Relaxed point defects in Hf3SiO8 (P-43m)

Each is one defect in a periodic cell, named by the atoms that it adds and removes. Nearby atoms may have rearranged, and its site needn't be the most stable one. Unless it was free, the lattice is the bulk crystal's, which may come from another functional.

One interstitial Ne atom (Hf24NeO64Si8, charge -2), loosely relaxed in r2SCAN:
97
Lattice="9.997 0 0 0 9.997 0 0 0 9.997" pbc="T T T"
Si 0.008 0.027 0.004
Si 4.983 4.986 0.007
Si 4.919 0.088 0.077
O 6.122 0.938 0.912
O 8.935 4.077 0.906
O 0.927 5.979 0.922
O 9.012 9.059 0.936
O 0.996 0.951 0.99
O 4.018 3.99 0.953
O 5.938 5.95 0.982
O 4.053 8.912 0.953
O 3.789 1.289 1.216
O 1.387 3.516 1.392
O 8.485 1.554 1.529
O 6.512 3.472 1.523
O 3.47 6.486 1.524
O 8.445 6.549 1.495
O 1.497 8.384 1.498
O 6.519 8.452 1.541
Hf 2.438 4.998 2.421
Hf 7.51 0 2.479
Ne 2.443 2.118 2.538
Hf 5.055 2.494 2.501
Hf 7.506 5.019 2.47
Hf 5.007 7.468 2.5
Hf 9.976 7.465 2.522
Hf 2.46 9.845 2.455
Hf 9.941 2.435 2.575
O 8.446 8.452 3.445
O 6.516 1.534 3.465
O 8.457 3.484 3.454
O 3.559 3.602 3.521
O 1.537 6.47 3.465
O 6.552 6.529 3.482
O 3.459 8.435 3.457
O 1.239 1.203 3.906
O 4 0.979 3.997
O 0.985 3.981 4.019
O 6.003 4.06 4.037
O 9.052 5.943 4.004
O 5.942 9.041 4.029
O 8.88 0.915 4.074
O 4.081 6.041 4.072
O 0.93 8.856 4.069
Si 0.097 0.075 4.934
Si 4.967 0.017 4.973
Hf 7.497 2.51 4.999
Hf 2.526 2.552 5.043
Si 0.019 4.977 4.97
Si 5.014 5.015 4.997
Hf 2.498 7.462 5
Hf 7.51 7.545 4.998
O 5.931 0.983 5.948
O 9.041 4.038 5.946
O 0.982 5.948 5.933
O 4.016 9.047 5.946
O 9.049 9.042 5.925
O 4.051 4.049 5.979
O 5.98 5.974 5.98
O 0.875 0.887 6.208
O 3.446 1.537 6.498
O 8.432 1.553 6.54
O 1.519 3.466 6.521
O 6.521 3.494 6.522
O 3.485 6.527 6.546
O 8.479 6.538 6.5
O 1.547 8.441 6.526
O 6.509 8.497 6.52
Hf 2.472 0.003 7.502
Hf 7.481 0.023 7.479
Hf 5.006 2.489 7.474
Hf 9.987 2.482 7.503
Hf 2.475 5.022 7.498
Hf 7.491 5.027 7.486
Hf 4.994 7.534 7.514
Hf 9.981 7.545 7.47
O 6.539 1.554 8.448
O 3.476 3.486 8.436
O 8.456 3.497 8.443
O 1.5 6.547 8.446
O 1.54 1.553 8.506
O 6.509 6.542 8.481
O 3.449 8.461 8.453
O 8.459 8.513 8.454
O 4.064 0.931 8.875
O 0.922 4.066 8.95
O 9.048 1.012 9.046
O 5.958 4.04 9.036
O 4.018 5.956 9.041
O 9.009 5.993 8.995
O 0.948 9.063 9.011
O 5.924 9.058 9.06
Hf 2.538 2.51 9.937
Hf 7.51 2.513 9.983
Si 9.962 5 9.96
Hf 2.515 7.466 9.971
Hf 7.478 7.554 9.985

One interstitial Ne atom (Hf24NeO64Si8, charge -1, atomic moments summing to 0.8 μB), loosely relaxed in r2SCAN:
97
Lattice="9.997 0 0 0 9.997 0 0 0 9.997" pbc="T T T"
Si 0.013 0.025 0.007
Si 4.981 4.989 0.006
Si 4.916 0.085 0.071
O 6.112 0.937 0.921
O 8.959 4.062 0.923
O 0.945 5.975 0.932
O 4.04 8.914 0.943
O 9.017 9.059 0.945
O 0.998 0.965 0.985
O 4.011 3.994 0.953
O 5.939 5.948 0.985
O 3.786 1.301 1.199
O 1.417 3.545 1.4
O 8.484 1.543 1.525
O 6.515 3.476 1.518
O 3.468 6.482 1.522
O 8.453 6.54 1.5
O 1.505 8.395 1.498
O 6.522 8.455 1.54
Hf 7.501 -0.001 2.488
Ne 2.442 2.113 2.534
Hf 5.05 2.493 2.472
Hf 9.943 2.451 2.538
Hf 2.468 5.006 2.457
Hf 7.505 5.019 2.481
Hf 5.006 7.474 2.494
Hf 9.98 7.479 2.511
Hf 2.46 9.85 2.488
O 8.45 8.452 3.446
O 6.495 1.54 3.456
O 8.465 3.472 3.457
O 3.567 3.58 3.533
O 1.529 6.472 3.462
O 6.544 6.528 3.483
O 3.47 8.422 3.471
O 1.197 1.252 3.903
O 4 0.991 3.999
O 0.988 3.98 4.015
O 6.004 4.049 4.038
O 9.056 5.942 3.998
O 5.946 9.049 4.026
O 8.865 0.927 4.072
O 4.068 6.017 4.058
O 0.932 8.877 4.064
Si 0.083 0.086 4.932
Si 4.967 0.022 4.971
Hf 2.513 2.53 5.038
Hf 7.485 2.501 4.996
Si 0.017 4.973 4.969
Si 5.012 5.007 4.996
Hf 2.492 7.468 5
Hf 7.51 7.543 4.999
O 5.929 0.998 5.941
O 9.039 4.025 5.937
O 0.99 5.935 5.935
O 9.047 9.046 5.924
O 4.039 4.041 5.975
O 5.977 5.971 5.977
O 4.017 9.052 5.95
O 0.883 0.892 6.199
O 3.449 1.541 6.49
O 8.434 1.555 6.536
O 1.525 3.465 6.512
O 6.519 3.493 6.519
O 3.486 6.524 6.539
O 8.482 6.533 6.5
O 1.544 8.44 6.526
O 6.511 8.501 6.517
Hf 2.477 0.001 7.494
Hf 7.486 0.018 7.485
Hf 5.003 2.492 7.478
Hf 9.987 2.484 7.504
Hf 2.48 5.021 7.492
Hf 7.491 5.025 7.49
Hf 4.995 7.538 7.511
Hf 9.981 7.543 7.474
O 6.536 1.553 8.448
O 8.46 3.495 8.45
O 1.503 6.537 8.448
O 1.539 1.549 8.508
O 3.469 3.481 8.452
O 6.505 6.54 8.481
O 3.447 8.459 8.456
O 8.462 8.509 8.46
O 4.066 0.938 8.869
O 9.052 1.011 9.044
O 5.951 4.036 9.033
O 0.94 4.059 8.961
O 4.004 5.955 9.047
O 9.014 5.986 9.004
O 0.958 9.059 9.017
O 5.925 9.058 9.058
Hf 2.527 2.501 9.942
Hf 7.512 2.506 9.981
Si 9.976 4.998 9.971
Hf 2.508 7.474 9.975
Hf 7.479 7.548 9.987

One interstitial Ne atom (Hf24NeO64Si8, charge +1, atomic moments summing to 0.9 μB), loosely relaxed in r2SCAN:
97
Lattice="9.997 0 0 0 9.997 0 0 0 9.997" pbc="T T T"
Si 9.905 0.007 0.003
Hf 7.496 2.526 0.008
Hf 2.497 2.573 0.006
Si 5.002 4.996 0.001
Si 9.992 4.998 0
Hf 2.504 7.413 0.013
Hf 7.493 7.461 0.018
O 0.804 1.009 1.011
O 5.994 0.974 0.974
O 4.018 4.024 0.951
O 9.028 4.023 0.962
O 0.976 5.97 0.952
O 5.963 5.975 0.962
O 4.195 8.965 0.991
O 8.99 9.008 0.966
O 3.455 1.516 1.517
O 8.419 1.534 1.533
O 1.518 3.489 1.531
O 6.5 3.494 1.523
O 3.476 6.499 1.536
O 8.488 6.499 1.528
O 1.538 8.474 1.519
O 6.568 8.463 1.54
Hf 7.494 0.01 2.523
Hf 4.994 2.494 2.493
Hf 9.984 2.483 2.48
Hf 2.493 4.995 2.523
Hf 7.492 4.995 2.512
Hf 5.001 7.507 2.49
Hf 9.993 7.496 2.499
Hf 2.491 0.007 2.571
O 1.517 1.534 3.49
O 6.5 1.525 3.493
O 3.483 3.474 3.472
O 8.472 3.476 3.474
O 1.512 6.524 3.473
O 6.519 6.522 3.473
O 3.472 8.469 3.482
O 8.485 8.476 3.485
O 4.016 0.954 4.026
O 9.027 0.965 4.022
O 0.973 4.038 4.034
O 5.963 4.036 4.033
O 4.021 5.964 4.037
O 9.028 5.966 4.035
O 0.974 9.043 4.026
O 5.962 9.03 4.028
Si 5.001 0.002 4.995
Si 9.991 0.002 4.995
Hf 2.496 2.524 4.995
Hf 7.492 2.514 4.993
Si -0.001 5 4.998
Si 4.996 5 4.999
Hf 2.504 7.474 4.992
Hf 7.5 7.484 4.99
O 0.975 0.953 5.97
O 5.962 0.963 5.975
O 4.021 4.037 5.962
O 9.027 4.036 5.964
O 0.973 5.964 5.964
O 5.964 5.967 5.966
O 4.028 9.04 5.969
O 9.035 9.031 5.971
O 3.474 1.535 6.502
O 8.487 1.53 6.498
O 1.512 3.474 6.521
O 6.518 3.475 6.519
O 3.483 6.523 6.523
O 8.473 6.524 6.521
O 1.531 8.466 6.505
O 6.518 8.474 6.507
Hf 2.497 0.013 7.412
Hf 7.491 0.02 7.459
Hf 4.999 2.493 7.504
Hf 9.993 2.503 7.494
Hf 2.501 4.994 7.474
Hf 7.499 4.994 7.482
Hf 0.007 7.494 7.491
Hf 5.003 7.493 7.489
O 1.537 1.524 8.474
O 6.567 1.543 8.461
O 3.472 3.486 8.467
O 8.485 3.489 8.473
O 1.532 6.511 8.467
O 6.518 6.51 8.472
O 3.448 8.472 8.468
O 8.421 8.457 8.455
O 4.194 0.999 8.971
O 8.988 0.972 9.008
O 0.975 4.031 9.039
O 5.963 4.03 9.027
O 4.028 5.972 9.041
O 9.036 5.975 9.029
O 0.777 8.988 8.974
O 5.996 9.013 9.008
Ne 2.492 9.987 9.986
Si 5.08 9.992 9.99

One interstitial Ne atom (Hf48NeO128Si16), loosely relaxed in r2SCAN:
193
Lattice="9.997 9.997 0 9.997 0 -9.997 0 9.997 -9.997" pbc="T T T"
O 10.795 11.005 -18.981
O 14.024 14.024 -19.036
O 15.959 15.957 -19.027
O 18.969 19.017 -19.02
Hf 12.493 14.995 -17.486
Hf 14.984 17.486 -17.488
Hf 12.493 9.997 -17.435
O 8.474 8.471 -16.516
O 11.517 11.526 -16.511
O 13.479 13.47 -16.52
O 16.515 16.515 -16.516
O 10.969 9.04 -15.966
O 9.029 10.963 -15.974
O 14.023 10.955 -15.965
O 10.97 14.029 -15.961
O 15.963 14.027 -15.963
O 14.025 15.959 -15.96
O 19.027 15.963 -15.964
O 15.959 19.027 -15.958
Si 9.995 10.004 -14.998
Hf 12.493 12.506 -14.995
Si 10.001 14.995 -14.995
Si 14.998 14.995 -14.995
Si 19.992 14.995 -14.995
Hf 12.494 17.485 -14.996
Hf 17.495 17.492 -14.997
O 10.967 5.962 -14.031
O 9.034 9.03 -14.033
O 14.023 9.03 -14.031
O 5.966 10.963 -14.016
O 10.969 10.963 -14.031
O 15.959 10.963 -14.033
O 9.032 14.029 -14.029
O 14.025 14.03 -14.031
O 19.027 14.027 -14.027
O 10.97 15.961 -14.028
O 15.963 15.963 -14.027
O 14.024 19.035 -14.025
O 8.478 6.519 -13.475
O 6.523 8.472 -13.476
O 11.522 8.472 -13.479
O 8.489 11.517 -13.485
O 13.47 11.521 -13.478
O 11.518 13.473 -13.473
O 16.514 13.475 -13.475
O 13.479 16.519 -13.47
Hf 5.001 7.502 -12.493
Hf 10.009 7.49 -12.505
Hf 7.521 9.989 -12.501
Hf 12.496 9.997 -12.497
Hf 17.471 10.004 -12.501
Hf 5.019 12.477 -12.478
Hf 9.998 12.496 -12.497
Hf 14.983 12.504 -12.504
Hf 19.991 12.492 -12.491
Hf 12.492 14.995 -12.505
Hf 17.495 14.995 -12.499
O 8.473 3.479 -11.522
O 6.522 6.518 -11.522
O 11.522 6.515 -11.522
O 3.465 8.474 -11.521
O 8.503 8.469 -11.525
O 13.469 8.469 -11.524
O 6.593 11.529 -11.53
O 11.523 11.524 -11.524
O 16.49 11.524 -11.525
O 8.489 13.485 -11.517
O 13.471 13.479 -11.521
O 11.518 16.514 -11.524
O 10.969 4.028 -10.955
O 9.033 5.961 -10.963
O 14.023 5.962 -10.963
O 6.026 9.022 -10.974
O 10.982 9.029 -10.964
O 15.94 9.029 -10.964
O 4.2 11.008 -11.006
O 9.053 10.964 -10.964
O 14.01 10.964 -10.964
O 18.967 10.973 -10.971
O 5.966 14.016 -10.963
O 10.969 14.031 -10.963
O 15.959 14.032 -10.963
O 9.03 15.974 -10.963
O 14.024 15.966 -10.954
O 10.795 18.988 -11.012
Hf 12.497 2.557 -9.997
Si 5.001 5.001 -9.989
Si 9.995 4.995 -9.99
Hf 7.522 7.493 -10.005
Hf 12.496 7.497 -9.997
Hf 17.472 7.493 -9.99
Ne 2.499 9.997 -9.996
Si 5.094 9.995 -9.998
Si 10.017 9.996 -9.997
Si 14.976 9.996 -9.997
Si 19.898 9.997 -9.998
Hf 7.521 12.5 -9.99
Hf 12.497 12.496 -9.997
Hf 17.471 12.5 -10.005
Si 9.995 14.998 -10.003
Hf 12.501 17.436 -9.996
O 9.029 4.019 -9.03
O 5.967 5.976 -9.03
O 10.969 5.962 -9.03
O 4.2 8.98 -8.992
O 9.053 9.029 -9.03
O 14.01 9.029 -9.029
O 6.023 10.97 -9.02
O 10.982 10.964 -9.029
O 15.939 10.964 -9.029
O 9.033 14.032 -9.03
O 14.024 14.03 -9.03
O 10.969 15.965 -9.038
O 8.402 1.533 -8.464
O 6.506 3.488 -8.476
O 11.517 3.481 -8.468
O 3.478 6.513 -8.467
O 8.489 6.508 -8.476
O 13.47 6.514 -8.472
O 1.534 8.473 -8.476
O 6.593 8.463 -8.464
O 11.523 8.469 -8.47
O 16.49 8.469 -8.47
O 3.464 11.517 -8.473
O 8.502 11.524 -8.469
O 13.469 11.524 -8.469
O 6.522 13.474 -8.472
O 11.522 13.478 -8.472
O 8.473 16.515 -8.472
Hf 4.997 2.499 -7.498
Hf 9.975 2.481 -7.517
Hf 2.502 4.997 -7.488
Hf 7.498 4.998 -7.495
Hf 5.02 7.515 -7.516
Hf 9.998 7.497 -7.498
Hf 7.521 10.003 -7.494
Hf 12.496 9.996 -7.497
Hf 17.471 9.989 -7.494
Hf 5 12.49 -7.503
Hf 10.008 12.503 -7.49
Hf 7.497 14.994 -7.496
Hf 9.995 17.498 -7.504
O 6.506 1.52 -6.509
O 3.477 3.476 -6.52
O 8.464 3.475 -6.521
O 1.516 6.523 -6.523
O 6.531 6.521 -6.521
O 11.518 6.52 -6.52
O 3.478 8.469 -6.517
O 8.489 8.476 -6.509
O 13.471 8.472 -6.515
O 6.522 11.521 -6.518
O 11.522 11.521 -6.515
O 8.478 13.474 -6.519
O 5.963 4.032 -5.964
O 4.025 5.964 -5.963
O 9.032 5.964 -5.964
O 5.966 9.03 -5.977
O 10.969 9.03 -5.963
O 9.033 10.963 -5.961
O 14.023 10.963 -5.962
O 10.967 14.031 -5.963
Si 5 0.006 -4.995
Hf 2.503 2.507 -4.998
Hf 7.497 2.502 -4.999
Si 4.995 4.998 -4.998
Hf 2.503 7.488 -4.999
Hf 7.498 7.494 -4.999
Si 5 9.99 -5.002
Si 9.995 9.989 -4.996
Hf 7.498 12.498 -4.999
O 4.026 4.032 -4.032
O 5.964 5.963 -4.032
O 9.029 9.03 -4.02
O 10.968 10.954 -4.027
O 3.477 1.527 -3.481
O 1.516 3.473 -3.474
O 6.531 3.475 -3.475
O 3.477 6.52 -3.476
O 8.465 6.521 -3.475
O 6.506 8.476 -3.488
O 11.518 8.467 -3.483
O 8.473 11.522 -3.478
Hf 12.494 9.996 -2.557
Hf 2.502 4.999 -2.509
Hf 7.498 4.998 -2.503
Hf 4.998 7.497 -2.5
Hf 9.977 7.516 -2.481
O 1.534 1.524 -1.522
O 3.478 3.482 -1.528
O 6.507 6.508 -1.521
O 8.403 8.464 -1.533
Si 5 4.995 -0.007

One interstitial Ne atom (Hf48NeO128Si16, charge +2), loosely relaxed in r2SCAN:
193
Lattice="9.997 9.997 0 9.997 0 -9.997 0 9.997 -9.997" pbc="T T T"
O 10.786 11.009 -18.99
O 14.021 14.022 -19.04
O 15.96 15.958 -19.032
O 18.958 19.015 -19.027
Hf 12.491 14.995 -17.484
Hf 12.491 9.997 -17.429
O 8.475 8.469 -16.519
O 11.515 11.526 -16.513
O 13.476 13.468 -16.522
O 16.515 16.514 -16.518
O 10.969 9.041 -15.969
O 9.025 10.963 -15.972
O 14.022 10.952 -15.968
O 10.965 14.028 -15.964
O 15.962 14.026 -15.966
O 14.026 15.957 -15.963
O 19.027 15.961 -15.966
O 15.958 19.028 -15.962
Si 9.994 10.004 -15
Hf 12.49 12.507 -14.995
Hf 17.491 12.498 -14.998
Si 9.998 14.994 -14.995
Si 14.997 14.993 -14.997
Hf 12.492 17.481 -14.998
Hf 17.496 17.489 -14.998
O 10.968 5.962 -14.032
O 9.032 9.03 -14.033
O 14.026 9.026 -14.03
O 5.967 10.963 -14.021
O 10.964 10.965 -14.029
O 15.959 10.96 -14.033
O 9.028 14.028 -14.029
O 14.024 14.028 -14.032
O 19.026 14.025 -14.029
O 10.965 15.962 -14.028
O 15.963 15.962 -14.03
O 14.021 19.036 -14.027
O 8.479 6.516 -13.478
O 6.52 8.467 -13.481
O 11.524 8.471 -13.483
O 8.484 11.515 -13.484
O 13.467 11.519 -13.482
O 11.515 13.474 -13.477
O 16.512 13.474 -13.479
O 13.478 16.517 -13.473
Hf 10.013 7.486 -12.51
Hf 7.528 9.976 -12.512
Hf 12.496 9.994 -12.501
Hf 17.463 10.011 -12.512
Hf 5.015 12.486 -12.492
Hf 9.998 12.496 -12.501
Hf 14.98 12.505 -12.51
Hf 12.489 14.994 -12.51
Hf 17.494 14.993 -12.505
Hf 14.997 17.492 -12.501
O 8.472 3.476 -11.525
O 6.523 6.518 -11.525
O 11.527 6.514 -11.521
O 3.46 8.472 -11.523
O 8.505 8.463 -11.527
O 13.467 8.466 -11.525
O 6.599 11.532 -11.533
O 11.524 11.524 -11.525
O 16.487 11.526 -11.527
O 8.483 13.479 -11.518
O 13.464 13.477 -11.522
O 11.52 16.514 -11.525
O 10.968 4.028 -10.956
O 9.036 5.959 -10.965
O 14.03 5.962 -10.97
O 6.034 9.021 -10.981
O 10.983 9.03 -10.969
O 15.933 9.029 -10.968
O 4.22 10.998 -11.019
O 9.057 10.962 -10.968
O 14.008 10.961 -10.969
O 18.957 10.971 -10.977
O 5.965 14.021 -10.97
O 10.962 14.028 -10.97
O 15.956 14.031 -10.966
O 9.029 15.967 -10.969
O 14.023 15.963 -10.954
O 10.774 18.992 -11.021
Hf 12.494 2.568 -9.991
Si 5 4.998 -9.989
Si 9.995 4.994 -9.989
Hf 7.527 7.485 -10.005
Hf 12.496 7.497 -9.992
Hf 17.465 7.485 -9.979
Ne 2.499 9.994 -10.008
Si 5.103 9.989 -9.999
Si 10.019 9.995 -9.998
Si 14.972 9.995 -9.998
Si 19.888 10 -9.999
Hf 7.527 12.507 -9.977
Hf 12.497 12.494 -9.991
Hf 17.465 12.505 -10.006
Si 9.994 14.997 -10.005
Hf 12.502 17.424 -9.989
O 9.026 4.019 -9.032
O 5.969 5.973 -9.031
O 10.968 5.964 -9.031
O 4.208 8.971 -9.001
O 9.055 9.026 -9.031
O 14.007 9.025 -9.032
O 6.031 10.971 -9.028
O 10.983 10.966 -9.032
O 15.936 10.964 -9.031
O 9.031 14.029 -9.035
O 14.023 14.025 -9.031
O 10.971 15.964 -9.041
O 8.398 1.531 -8.464
O 6.506 3.487 -8.477
O 11.515 3.483 -8.468
O 3.48 6.508 -8.465
O 8.489 6.506 -8.477
O 13.469 6.51 -8.474
O 1.533 8.476 -8.481
O 6.596 8.462 -8.465
O 11.522 8.469 -8.471
O 16.486 8.467 -8.47
O 3.464 11.512 -8.48
O 8.504 11.522 -8.468
O 13.468 11.521 -8.47
O 6.518 13.475 -8.472
O 11.521 13.48 -8.474
O 8.476 16.512 -8.473
Hf 9.974 2.483 -7.515
Hf 2.502 4.994 -7.486
Hf 7.497 4.997 -7.497
Hf 5.02 7.512 -7.515
Hf 9.999 7.496 -7.501
Hf 14.98 7.487 -7.491
Hf 7.525 10.003 -7.49
Hf 12.495 9.995 -7.501
Hf 17.465 9.985 -7.491
Hf 4.997 12.491 -7.502
Hf 10.011 12.503 -7.49
Hf 14.993 12.495 -7.502
Hf 7.497 14.993 -7.497
Hf 9.998 17.494 -7.503
O 6.507 1.52 -6.511
O 3.478 3.476 -6.52
O 8.461 3.473 -6.523
O 1.518 6.523 -6.524
O 6.534 6.52 -6.523
O 11.516 6.518 -6.519
O 3.478 8.467 -6.519
O 8.488 8.473 -6.51
O 13.468 8.47 -6.516
O 6.52 11.52 -6.522
O 11.523 11.52 -6.516
O 8.477 13.473 -6.52
O 5.964 4.032 -5.966
O 4.031 5.964 -5.966
O 9.03 5.962 -5.965
O 5.968 9.027 -5.976
O 10.966 9.028 -5.967
O 9.033 10.96 -5.963
O 14.025 10.963 -5.967
O 10.966 14.03 -5.965
Si 5 0.007 -4.998
Hf 2.502 2.51 -5.002
Hf 7.496 2.502 -5
Si 4.997 4.998 -4.998
Hf 2.507 7.486 -4.999
Hf 7.498 7.493 -4.999
Si 5 9.987 -5.004
Si 9.994 9.987 -4.997
Si 9.995 14.995 -4.999
O 4.029 4.031 -4.031
O 5.966 5.964 -4.032
O 9.027 9.028 -4.024
O 10.969 10.952 -4.03
O 3.477 1.53 -3.487
O 1.517 3.473 -3.477
O 6.531 3.474 -3.478
O 3.479 6.518 -3.479
O 8.463 6.521 -3.477
O 6.509 8.475 -3.488
O 11.518 8.465 -3.487
O 8.474 11.523 -3.481
Hf 12.495 9.997 -2.576
Hf 2.505 4.998 -2.514
Hf 7.497 4.998 -2.507
Hf 4.996 7.497 -2.504
Hf 9.979 7.507 -2.491
Hf 9.995 12.497 -2.503
O 1.538 1.524 -1.523
O 3.476 3.479 -1.53
O 6.511 6.512 -1.522
O 8.394 8.459 -1.536
Si 5 4.993 -0.009
